Relaxed structures from a DFT study of interstitial F at the threading edge (a-type) dislocation in GaN (P63mc)

They can include metastable forms and reference structures, such as a clean host or a free molecule. Learned potentials proposed many of the starting structures, and made any amorphous part.

The defect in the perfect supercell (FGa336N336, charge +2, net moment 1 μB), relaxed in r2SCAN:
673
Lattice="17.5099 -19.2996 0 20.6935 19.2996 0 0 0 10.3674" pbc="T T T"
Ga 17.467 -17.449 0.023
Ga 15.89 -14.693 0.009
Ga 19.063 -14.68 0.026
Ga 14.31 -11.94 0.001
Ga 17.49 -11.929 0.008
Ga 20.676 -11.912 0.021
Ga 23.883 -11.918 0.019
Ga 15.907 -9.181 0
Ga 19.089 -9.169 0.005
Ga 22.281 -9.169 0.007
Ga 25.471 -9.173 0.006
Ga 20.689 -6.419 0
Ga 23.875 -6.42 0
Ga 1.576 -0.954 0.02
Ga 4.771 -0.984 0.031
Ga 33.411 -0.921 -0.001
Ga 36.589 -0.926 0.005
Ga 3.163 1.843 0.007
Ga 34.993 1.841 0.005
Ga 7.992 4.629 0.041
Ga 11.155 4.603 0.002
Ga 33.41 4.599 0
Ga 9.559 7.37 0.009
Ga 12.737 7.358 0
Ga 11.144 10.119 0.001
Ga 20.678 15.605 0.003
Ga 23.865 15.59 0.006
Ga 22.282 -14.651 0.059
N 11.136 -11.947 1.949
N 9.545 -9.193 1.947
N 12.729 -9.192 1.948
N 7.955 -6.438 1.946
N 11.14 -6.439 1.946
N 14.322 -6.433 1.948
N 6.364 -3.682 1.948
N 9.552 -3.687 1.945
N 12.734 -3.678 1.945
N 15.916 -3.674 1.947
N 19.099 -3.672 1.948
N 22.283 -3.671 1.949
N 25.466 -3.672 1.949
N 28.648 -3.673 1.949
N 31.83 -3.675 1.95
N 7.961 -0.939 1.928
N 11.146 -0.921 1.944
N 14.328 -0.918 1.945
N 17.51 -0.916 1.946
N 20.692 -0.915 1.946
N 23.874 -0.915 1.947
N 27.056 -0.916 1.947
N 30.238 -0.917 1.949
N 6.373 1.836 1.948
N 9.569 1.845 1.936
N 12.742 1.841 1.947
N 15.921 1.841 1.946
N 19.102 1.841 1.946
N 22.283 1.841 1.946
N 25.465 1.841 1.946
N 28.646 1.84 1.947
N 31.827 1.84 1.95
N 14.325 4.598 1.949
N 17.507 4.597 1.946
N 20.69 4.597 1.946
N 23.873 4.597 1.945
N 27.055 4.596 1.946
N 30.237 4.596 1.948
N 15.914 7.353 1.948
N 19.097 7.352 1.946
N 22.28 7.352 1.946
N 25.463 7.352 1.946
N 28.646 7.352 1.946
N 14.321 10.111 1.95
N 17.504 10.109 1.948
N 20.687 10.107 1.947
N 23.871 10.107 1.947
N 27.055 10.107 1.946
N 15.912 12.867 1.949
N 19.095 12.864 1.949
N 22.278 12.86 1.95
N 25.463 12.862 1.948
N 17.493 -17.458 1.965
N 15.909 -14.702 1.96
N 19.089 -14.696 1.97
N 22.276 -14.689 1.993
N 14.319 -11.946 1.953
N 17.501 -11.942 1.96
N 20.683 -11.936 1.97
N 23.876 -11.94 1.969
N 15.911 -9.187 1.952
N 19.093 -9.182 1.957
N 22.281 -9.183 1.959
N 25.466 -9.184 1.957
N 17.504 -6.428 1.95
N 20.689 -6.427 1.952
N 23.874 -6.427 1.953
N 27.058 -6.429 1.951
N 30.24 -6.431 1.95
N 1.582 -0.927 1.963
N 4.769 -0.946 1.965
N 33.42 -0.918 1.951
N 36.603 -0.919 1.956
N 3.166 1.846 1.962
N 35.008 1.84 1.956
N 7.963 4.602 1.985
N 11.142 4.598 1.955
N 33.42 4.597 1.952
N 9.547 7.356 1.962
N 12.73 7.355 1.953
N 11.139 10.113 1.953
N 17.503 15.623 1.951
N 20.685 15.619 1.954
N 23.868 15.613 1.956
Ga 4.777 0.894 2.527
Ga 8.004 0.894 2.534
Ga 14.307 -15.62 2.594
Ga 17.486 -15.614 2.603
Ga 20.681 -15.592 2.587
Ga 12.722 -12.863 2.59
Ga 15.903 -12.857 2.596
Ga 19.088 -12.841 2.605
Ga 22.282 -12.83 2.615
Ga 11.136 -10.11 2.587
Ga 14.318 -10.105 2.59
Ga 17.5 -10.094 2.594
Ga 20.686 -10.084 2.599
Ga 23.876 -10.088 2.6
Ga 27.061 -10.098 2.596
Ga 9.549 -7.358 2.585
Ga 12.733 -7.354 2.586
Ga 15.914 -7.345 2.589
Ga 19.097 -7.337 2.592
Ga 22.282 -7.337 2.593
Ga 25.467 -7.34 2.592
Ga 28.649 -7.346 2.59
Ga 4.773 -4.61 2.589
Ga 7.964 -4.608 2.585
Ga 11.15 -4.605 2.584
Ga 14.329 -4.595 2.586
Ga 17.509 -4.588 2.587
Ga 20.692 -4.585 2.588
Ga 23.874 -4.586 2.589
Ga 27.056 -4.589 2.589
Ga 30.236 -4.593 2.588
Ga 3.169 -1.865 2.601
Ga 6.383 -1.859 2.593
Ga 9.568 -1.854 2.579
Ga 12.745 -1.843 2.584
Ga 15.923 -1.836 2.585
Ga 19.103 -1.833 2.586
Ga 22.283 -1.832 2.586
Ga 25.464 -1.833 2.587
Ga 28.644 -1.835 2.587
Ga 31.822 -1.839 2.589
Ga 35 -1.845 2.591
Ga 1.553 0.903 2.571
Ga 11.165 0.914 2.583
Ga 14.338 0.919 2.585
Ga 17.515 0.922 2.585
Ga 20.693 0.923 2.585
Ga 23.873 0.923 2.585
Ga 27.053 0.921 2.586
Ga 30.231 0.92 2.587
Ga 33.407 0.917 2.59
Ga 36.581 0.912 2.597
Ga 6.374 3.688 2.596
Ga 9.565 3.678 2.602
Ga 12.742 3.679 2.59
Ga 15.921 3.678 2.586
Ga 19.101 3.678 2.585
Ga 22.281 3.678 2.585
Ga 25.462 3.677 2.585
Ga 28.643 3.677 2.586
Ga 31.822 3.677 2.589
Ga 11.146 6.439 2.595
Ga 14.326 6.436 2.589
Ga 17.507 6.433 2.586
Ga 20.689 6.432 2.585
Ga 23.871 6.432 2.585
Ga 27.053 6.432 2.585
Ga 30.235 6.433 2.587
Ga 7.963 6.45 2.614
Ga 12.732 9.194 2.591
Ga 15.913 9.19 2.588
Ga 19.095 9.186 2.586
Ga 22.279 9.185 2.586
Ga 25.463 9.185 2.585
Ga 28.646 9.187 2.585
Ga 14.319 11.948 2.589
Ga 17.5 11.942 2.588
Ga 20.683 11.938 2.588
Ga 23.871 11.938 2.587
Ga 27.057 11.939 2.586
Ga 15.905 14.701 2.589
Ga 19.085 14.694 2.59
Ga 22.272 14.687 2.591
Ga 20.668 17.445 2.596
N 14.318 -15.622 4.547
N 12.728 -12.866 4.543
N 15.912 -12.865 4.548
N 11.138 -10.11 4.54
N 14.323 -10.109 4.543
N 17.505 -10.103 4.546
N 27.054 -10.108 4.549
N 9.548 -7.355 4.538
N 12.735 -7.356 4.538
N 28.647 -7.35 4.543
N 15.916 -7.35 4.541
N 19.098 -7.343 4.543
N 22.282 -7.343 4.546
N 25.465 -7.346 4.545
N 4.77 -4.598 4.542
N 7.958 -4.599 4.538
N 11.15 -4.605 4.535
N 14.329 -4.597 4.538
N 17.51 -4.591 4.539
N 20.692 -4.589 4.541
N 23.874 -4.589 4.541
N 27.056 -4.591 4.541
N 30.238 -4.594 4.541
N 9.568 -1.857 4.531
N 12.744 -1.844 4.536
N 15.922 -1.837 4.537
N 19.102 -1.834 4.538
N 22.283 -1.834 4.539
N 25.465 -1.834 4.539
N 28.647 -1.836 4.54
N 31.828 -1.838 4.541
N 35.009 -1.84 4.545
N 4.754 0.894 4.507
N 8.026 0.875 4.473
N 11.163 0.912 4.534
N 14.336 0.918 4.536
N 17.513 0.921 4.537
N 20.693 0.922 4.537
N 23.874 0.922 4.538
N 27.055 0.921 4.538
N 30.236 0.92 4.54
N 33.416 0.918 4.543
N 12.731 3.678 4.543
N 15.915 3.678 4.539
N 19.098 3.679 4.537
N 22.281 3.678 4.537
N 25.464 3.678 4.538
N 28.646 3.677 4.539
N 31.829 3.677 4.542
N 11.136 6.433 4.548
N 14.321 6.435 4.541
N 17.504 6.434 4.539
N 20.688 6.434 4.538
N 23.872 6.434 4.537
N 27.055 6.434 4.538
N 30.238 6.434 4.539
N 12.728 9.191 4.543
N 15.911 9.191 4.54
N 19.094 9.19 4.539
N 22.279 9.19 4.538
N 25.463 9.19 4.538
N 28.648 9.19 4.538
N 14.319 11.948 4.541
N 17.501 11.946 4.54
N 20.684 11.944 4.54
N 23.871 11.945 4.54
N 27.056 11.945 4.538
N 15.909 14.704 4.542
N 19.09 14.701 4.542
N 22.274 14.698 4.543
N 20.68 17.458 4.55
N 17.502 -15.622 4.558
N 20.687 -15.61 4.574
N 19.095 -12.86 4.559
N 22.28 -12.856 4.562
N 20.687 -10.096 4.55
N 23.872 -10.1 4.552
N 3.17 -1.848 4.553
N 6.369 -1.838 4.55
N 1.569 0.911 4.553
N 36.598 0.917 4.55
N 6.356 3.646 4.568
N 9.546 3.672 4.556
N 7.948 6.427 4.567
Ga 3.172 1.838 4.923
Ga 6.419 1.758 4.99
Ga 17.473 -17.455 5.181
Ga 15.894 -14.694 5.189
Ga 19.073 -14.684 5.188
Ga 22.295 -14.682 5.198
Ga 11.131 -11.946 5.179
Ga 14.311 -11.941 5.183
Ga 17.491 -11.93 5.185
Ga 20.683 -11.921 5.191
Ga 23.88 -11.925 5.195
Ga 9.544 -9.195 5.177
Ga 12.727 -9.191 5.179
Ga 15.908 -9.181 5.182
Ga 19.092 -9.171 5.185
Ga 22.282 -9.172 5.188
Ga 25.47 -9.176 5.186
Ga 7.957 -6.444 5.176
Ga 11.144 -6.443 5.176
Ga 14.324 -6.432 5.178
Ga 17.505 -6.423 5.18
Ga 20.69 -6.42 5.182
Ga 23.875 -6.421 5.183
Ga 27.059 -6.425 5.182
Ga 30.239 -6.431 5.181
Ga 6.369 -3.696 5.177
Ga 9.562 -3.697 5.173
Ga 12.741 -3.682 5.176
Ga 15.92 -3.673 5.177
Ga 19.101 -3.668 5.179
Ga 22.283 -3.668 5.179
Ga 25.466 -3.669 5.18
Ga 28.646 -3.672 5.18
Ga 31.826 -3.677 5.18
Ga 1.574 -0.946 5.178
Ga 4.77 -0.948 5.167
Ga 7.989 -0.948 5.175
Ga 11.161 -0.929 5.172
Ga 14.337 -0.919 5.176
Ga 17.514 -0.915 5.177
Ga 20.694 -0.914 5.177
Ga 23.874 -0.914 5.178
Ga 27.054 -0.915 5.178
Ga 30.233 -0.917 5.179
Ga 33.411 -0.921 5.181
Ga 36.589 -0.926 5.184
Ga 9.587 1.832 5.169
Ga 12.756 1.839 5.175
Ga 15.928 1.841 5.176
Ga 19.104 1.841 5.176
Ga 22.283 1.841 5.176
Ga 25.463 1.841 5.177
Ga 28.642 1.84 5.178
Ga 31.819 1.84 5.18
Ga 34.993 1.841 5.181
Ga 7.96 4.588 5.195
Ga 11.15 4.6 5.187
Ga 14.33 4.599 5.18
Ga 17.51 4.597 5.177
Ga 20.691 4.596 5.176
Ga 23.872 4.595 5.176
Ga 27.052 4.596 5.177
Ga 30.232 4.597 5.179
Ga 33.41 4.6 5.182
Ga 22.28 7.349 5.177
Ga 25.462 7.349 5.177
Ga 9.554 7.359 5.188
Ga 12.735 7.356 5.183
Ga 15.916 7.353 5.179
Ga 19.097 7.35 5.177
Ga 28.644 7.351 5.177
Ga 11.142 10.115 5.183
Ga 14.322 10.11 5.181
Ga 17.503 10.106 5.179
Ga 20.686 10.101 5.178
Ga 23.871 10.101 5.178
Ga 27.055 10.102 5.177
Ga 22.275 12.85 5.179
Ga 15.909 12.863 5.18
Ga 19.091 12.857 5.179
Ga 25.464 12.853 5.178
Ga 17.495 15.617 5.181
Ga 20.678 15.605 5.179
Ga 23.866 15.596 5.181
N 6.569 1.336 6.885
N 17.461 -17.451 7.14
N 15.904 -14.7 7.143
N 19.067 -14.685 7.147
N 11.133 -11.947 7.132
N 14.314 -11.946 7.136
N 17.483 -11.931 7.139
N 20.651 -11.889 7.146
N 9.544 -9.194 7.13
N 12.728 -9.194 7.132
N 15.905 -9.183 7.135
N 19.081 -9.165 7.137
N 22.279 -9.174 7.142
N 25.473 -9.174 7.139
N 7.954 -6.442 7.129
N 11.143 -6.448 7.129
N 14.322 -6.433 7.131
N 17.501 -6.423 7.133
N 20.688 -6.423 7.135
N 23.875 -6.424 7.136
N 27.06 -6.425 7.135
N 30.241 -6.43 7.133
N 6.361 -3.689 7.13
N 9.564 -3.713 7.126
N 12.738 -3.682 7.129
N 15.917 -3.673 7.13
N 19.099 -3.67 7.131
N 22.283 -3.67 7.132
N 25.466 -3.671 7.132
N 28.649 -3.672 7.132
N 31.83 -3.675 7.133
N 4.715 -0.98 7.128
N 8.017 -0.994 7.129
N 1.57 -0.935 7.139
N 11.162 -0.928 7.127
N 14.335 -0.918 7.129
N 17.513 -0.915 7.129
N 20.693 -0.915 7.13
N 23.875 -0.915 7.13
N 27.056 -0.915 7.131
N 30.237 -0.916 7.132
N 33.417 -0.917 7.135
N 36.597 -0.919 7.14
N 9.632 1.844 7.124
N 12.768 1.844 7.127
N 15.93 1.843 7.129
N 19.105 1.842 7.129
N 22.284 1.841 7.129
N 25.464 1.841 7.13
N 28.644 1.841 7.131
N 31.822 1.841 7.133
N 34.99 1.846 7.134
F 2.925 1.852 7.1
N 11.136 4.6 7.14
N 14.325 4.6 7.132
N 17.508 4.598 7.13
N 20.69 4.597 7.129
N 23.873 4.596 7.129
N 27.055 4.596 7.13
N 30.236 4.597 7.132
N 33.416 4.599 7.135
N 9.554 7.363 7.141
N 12.732 7.355 7.136
N 15.914 7.354 7.132
N 19.097 7.351 7.13
N 22.28 7.351 7.129
N 25.463 7.351 7.129
N 28.645 7.352 7.13
N 11.142 10.115 7.136
N 14.322 10.111 7.133
N 17.504 10.107 7.132
N 20.686 10.104 7.13
N 23.871 10.105 7.13
N 27.054 10.106 7.13
N 15.912 12.866 7.133
N 19.093 12.86 7.132
N 22.275 12.852 7.132
N 25.462 12.859 7.132
N 17.501 15.621 7.135
N 20.682 15.607 7.134
N 23.858 15.596 7.135
N 22.223 -14.537 7.15
N 23.883 -11.912 7.151
N 7.943 4.604 7.156
N 5.664 2.279 7.328
Ga 14.3 -15.616 7.779
Ga 17.472 -15.61 7.797
Ga 12.718 -12.862 7.774
Ga 15.894 -12.855 7.781
Ga 19.064 -12.802 7.787
Ga 22.259 -12.714 7.801
Ga 11.135 -10.11 7.771
Ga 14.316 -10.105 7.774
Ga 17.493 -10.083 7.778
Ga 20.672 -10.05 7.785
Ga 23.883 -10.065 7.785
Ga 27.064 -10.091 7.779
Ga 9.55 -7.361 7.769
Ga 12.735 -7.358 7.77
Ga 15.913 -7.343 7.772
Ga 19.092 -7.326 7.776
Ga 22.282 -7.328 7.777
Ga 25.47 -7.333 7.776
Ga 28.65 -7.344 7.774
Ga 4.771 -4.616 7.774
Ga 7.966 -4.614 7.768
Ga 11.159 -4.618 7.769
Ga 14.332 -4.596 7.769
Ga 17.509 -4.584 7.771
Ga 20.692 -4.582 7.772
Ga 23.875 -4.583 7.773
Ga 27.057 -4.586 7.772
Ga 30.236 -4.593 7.772
Ga 3.137 -1.903 7.794
Ga 6.4 -1.87 7.763
Ga 9.606 -1.895 7.769
Ga 12.757 -1.847 7.768
Ga 15.927 -1.836 7.769
Ga 19.104 -1.832 7.77
Ga 22.284 -1.831 7.77
Ga 25.464 -1.832 7.77
Ga 28.643 -1.835 7.771
Ga 31.82 -1.84 7.772
Ga 34.992 -1.848 7.776
Ga 8.163 0.822 7.78
Ga 11.212 0.909 7.768
Ga 14.353 0.919 7.77
Ga 17.519 0.922 7.769
Ga 20.695 0.923 7.769
Ga 23.873 0.923 7.769
Ga 27.052 0.922 7.77
Ga 30.228 0.92 7.771
Ga 33.396 0.917 7.775
Ga 36.538 0.913 7.781
Ga 9.559 3.678 7.784
Ga 12.742 3.681 7.772
Ga 15.921 3.679 7.769
Ga 19.101 3.678 7.769
Ga 22.282 3.678 7.768
Ga 25.462 3.677 7.769
Ga 28.642 3.677 7.77
Ga 31.819 3.678 7.773
Ga 11.149 6.441 7.78
Ga 14.327 6.437 7.772
Ga 17.507 6.433 7.77
Ga 20.689 6.432 7.769
Ga 23.871 6.431 7.769
Ga 27.053 6.432 7.769
Ga 30.233 6.433 7.771
Ga 7.974 6.475 7.789
Ga 12.733 9.195 7.774
Ga 15.913 9.19 7.771
Ga 19.094 9.185 7.77
Ga 22.278 9.184 7.769
Ga 25.463 9.184 7.769
Ga 28.646 9.186 7.769
Ga 14.319 11.948 7.772
Ga 17.498 11.94 7.772
Ga 20.681 11.933 7.772
Ga 23.87 11.934 7.771
Ga 27.057 11.936 7.769
Ga 15.904 14.7 7.773
Ga 19.08 14.687 7.774
Ga 22.266 14.672 7.776
Ga 20.643 17.417 7.78
Ga 20.678 -15.334 7.868
Ga 4.804 0.709 7.9
Ga 1.336 0.796 7.856
Ga 6.311 3.956 7.899
N 14.317 -15.623 9.731
N 17.5 -15.621 9.743
N 20.691 -15.614 9.745
N 12.728 -12.866 9.727
N 15.911 -12.864 9.733
N 19.095 -12.859 9.738
N 11.138 -10.11 9.723
N 14.322 -10.108 9.726
N 17.505 -10.103 9.731
N 20.684 -10.09 9.737
N 23.873 -10.094 9.737
N 27.057 -10.101 9.732
N 9.549 -7.354 9.722
N 12.734 -7.354 9.723
N 15.916 -7.349 9.725
N 19.097 -7.341 9.728
N 22.281 -7.341 9.729
N 25.465 -7.343 9.729
N 28.648 -7.348 9.727
N 4.77 -4.599 9.726
N 7.959 -4.599 9.721
N 11.147 -4.601 9.722
N 14.328 -4.596 9.722
N 17.509 -4.59 9.723
N 20.691 -4.588 9.725
N 23.874 -4.588 9.725
N 27.056 -4.59 9.725
N 30.238 -4.593 9.725
N 3.168 -1.852 9.738
N 6.363 -1.842 9.713
N 9.561 -1.847 9.72
N 12.741 -1.841 9.72
N 15.921 -1.836 9.721
N 19.102 -1.834 9.722
N 22.283 -1.833 9.723
N 25.465 -1.834 9.723
N 28.647 -1.835 9.724
N 31.828 -1.838 9.725
N 35.01 -1.839 9.728
N 1.576 0.916 9.74
N 7.965 0.924 9.711
N 11.154 0.916 9.72
N 14.332 0.919 9.722
N 17.512 0.921 9.721
N 20.692 0.922 9.721
N 23.874 0.922 9.722
N 27.055 0.921 9.722
N 30.236 0.92 9.724
N 33.417 0.919 9.727
N 36.599 0.918 9.732
N 9.546 3.685 9.733
N 12.732 3.678 9.725
N 15.915 3.678 9.722
N 19.099 3.678 9.721
N 22.281 3.678 9.721
N 25.464 3.678 9.721
N 28.646 3.677 9.723
N 31.829 3.677 9.725
N 7.955 6.448 9.741
N 11.138 6.438 9.732
N 14.321 6.435 9.725
N 17.505 6.434 9.723
N 20.688 6.434 9.721
N 23.872 6.434 9.721
N 27.055 6.434 9.722
N 30.238 6.434 9.723
N 12.729 9.193 9.727
N 15.911 9.191 9.724
N 19.094 9.189 9.723
N 22.279 9.19 9.722
N 25.463 9.19 9.722
N 28.648 9.19 9.722
N 14.319 11.948 9.725
N 17.501 11.946 9.724
N 20.684 11.944 9.724
N 23.871 11.945 9.724
N 27.056 11.945 9.722
N 15.91 14.704 9.725
N 19.091 14.702 9.726
N 22.272 14.697 9.728
N 20.681 17.458 9.73
N 22.272 -12.835 9.751
N 4.761 0.888 9.782
N 6.364 3.735 9.809
Ga 7.97 -0.939 10.349
Ga 11.131 -11.946 10.364
Ga 9.544 -9.194 10.361
Ga 12.727 -9.19 10.364
Ga 7.957 -6.444 10.361
Ga 11.142 -6.44 10.362
Ga 14.323 -6.431 10.363
Ga 17.504 -6.422 10.365
Ga 27.059 -6.424 10.366
Ga 30.24 -6.43 10.365
Ga 6.37 -3.697 10.362
Ga 9.558 -3.691 10.362
Ga 12.74 -3.68 10.361
Ga 15.919 -3.672 10.362
Ga 19.101 -3.668 10.363
Ga 22.283 -3.667 10.363
Ga 25.466 -3.668 10.364
Ga 28.647 -3.672 10.364
Ga 31.826 -3.676 10.364
Ga 11.157 -0.925 10.36
Ga 14.334 -0.919 10.361
Ga 17.513 -0.915 10.361
Ga 20.693 -0.913 10.361
Ga 23.874 -0.914 10.362
Ga 27.054 -0.915 10.362
Ga 30.233 -0.917 10.364
Ga 9.581 1.849 10.359
Ga 12.751 1.841 10.364
Ga 15.926 1.841 10.362
Ga 19.104 1.842 10.361
Ga 22.283 1.841 10.36
Ga 25.463 1.841 10.361
Ga 28.642 1.84 10.362
Ga 31.819 1.84 10.365
Ga 6.39 1.864 10.356
Ga 14.331 4.599 10.363
Ga 17.51 4.597 10.361
Ga 20.691 4.596 10.36
Ga 23.872 4.596 10.36
Ga 27.052 4.596 10.361
Ga 30.232 4.597 10.363
Ga 19.097 7.35 10.361
Ga 22.28 7.349 10.361
Ga 25.462 7.349 10.361
Ga 15.916 7.353 10.363
Ga 28.644 7.351 10.361
Ga 14.323 10.111 10.364
Ga 17.504 10.106 10.363
Ga 20.686 10.101 10.362
Ga 23.871 10.101 10.362
Ga 27.055 10.103 10.361
Ga 22.275 12.849 10.365
Ga 15.91 12.864 10.364
Ga 19.091 12.857 10.364
Ga 25.464 12.852 10.363
Ga 17.495 15.617 10.366
